Relaxed structures: Ca(OH)2 on In2Se3-oct

In the stack, the two sheets are strained by up to about 3% to share a cell.

The stack (Ca4H8In6O8Se9), relaxed in r2SCAN+rVV10:
35
Lattice="7.0753 0 0 3.5377 6.1274 0 0 0 27.3455" pbc="T T F"
Se 0 0 7.03
Se 3.538 2.042 7.028
Se 7.075 4.085 7.029
In 2.36 0.001 8.237
In 5.895 2.044 8.237
In 2.358 4.084 8.237
Se 2.36 0.001 10.755
Se 5.895 2.043 10.755
Se 2.358 4.084 10.755
In 4.718 0.006 12.425
In 1.186 2.038 12.423
In 4.708 4.084 12.418
Se 0.001 0.001 13.733
Se 3.54 2.044 13.734
Se 7.071 4.082 13.691
H 2.084 1.192 16.121
H 5.619 1.191 16.119
H 3.844 4.258 16.119
H 7.382 4.253 16.146
O 2.073 1.188 17.083
O 5.613 1.193 17.082
O 3.85 4.25 17.082
O 7.391 4.258 17.108
Ca 0.309 0.169 18.232
Ca 3.847 0.172 18.237
Ca 2.08 3.233 18.237
Ca 5.618 3.234 18.236
O 3.848 2.213 19.4
O 7.386 2.21 19.4
O 5.614 5.277 19.4
O 9.156 5.277 19.4
H 3.848 2.213 20.362
H 7.385 2.212 20.362
H 5.616 5.277 20.362
H 9.155 5.277 20.362
